Relaxed point defects in Al8IrNi8Si2 (R3m)

Each is one defect in a periodic cell, named by the atoms that it adds and removes. Nearby atoms may have rearranged, and its site needn't be the most stable one. Unless it was free, the lattice is the bulk crystal's, which may come from another functional.

One interstitial He atom (Al32HeIr4Ni32Si8), relaxed in r2SCAN with the lattice free:
77
Lattice="-4.0399 -6.9973 0 0 13.9945 0 0 23.3242 -16.566" pbc="T T T"
Al -2.043 22.144 -15.805
Al 0 25.684 -15.805
Al -1.997 29.142 -15.805
Al 0 32.654 -15.773
Ir -2.02 17.493 -14.834
Ir 0 20.991 -14.834
Ir -2.02 24.491 -14.834
Ir 0 27.989 -14.829
Al -2.018 19.825 -13.988
Al 0 23.324 -13.972
Al -2.022 26.822 -13.988
Al 0 30.323 -13.988
Ni -2.02 15.161 -13.159
Ni 0 18.659 -13.151
Ni -2.02 22.158 -13.159
Ni 0 25.656 -13.159
Al -2.019 17.494 -12.256
Al 0 20.991 -12.256
Al -2.021 24.491 -12.256
Al 0 27.989 -12.259
Ni -2.02 12.828 -11.484
Ni 0 16.327 -11.484
Ni -2.02 19.826 -11.484
Ni 0 23.324 -11.48
Al -2.02 15.161 -10.644
Al 0 18.659 -10.639
Al -2.02 22.158 -10.644
Al 0 25.657 -10.644
Ni -2.017 10.494 -9.79
Ni 0 13.995 -9.799
Ni -2.022 17.492 -9.79
Ni 0 20.995 -9.79
Al -2.022 12.827 -8.996
Al 0 16.329 -8.996
Al -2.018 19.825 -8.996
Al 0 23.324 -8.991
Ni -2.017 8.165 -8.148
Ni 0 11.658 -8.148
Ni -2.023 15.163 -8.148
Ni 0 18.659 -8.134
Al 0 13.995 -7.356
Al -2.02 10.496 -7.323
Al -2.02 17.493 -7.323
Al 0 20.992 -7.323
Ni -2.023 5.833 -6.512
Ni 0 9.33 -6.502
Ni -2.016 12.83 -6.512
Ni 0 16.323 -6.512
Al -2.013 8.168 -5.661
Al 0 11.654 -5.661
Al -2.027 15.165 -5.661
Al 0 18.659 -5.663
Ni 0 13.995 -4.92
Ni -2.017 3.5 -4.825
Ni 0 6.994 -4.825
Ni -2.023 10.498 -4.825
Al -2.03 5.837 -4.071
Al 0 9.33 -4.051
Al -2.01 12.834 -4.071
Al 0 16.316 -4.071
Ni 0 4.665 -3.03
Ni -2.016 1.164 -2.943
Ni -2.024 8.161 -2.943
Ni 0 11.667 -2.943
Si 0 13.995 -2.593
Si -2.01 3.504 -2.454
Si 0 6.986 -2.454
Si -2.029 10.501 -2.454
Ni -2.061 -1.19 -1.635
Ni 0 2.38 -1.635
Ni -1.979 5.807 -1.635
Ni 0 9.33 -1.606
Si -2.094 1.209 -0.664
Si 0 4.665 -0.69
Si -1.946 8.206 -0.664
Si 0 11.577 -0.664
He 0 13.995 -0.089
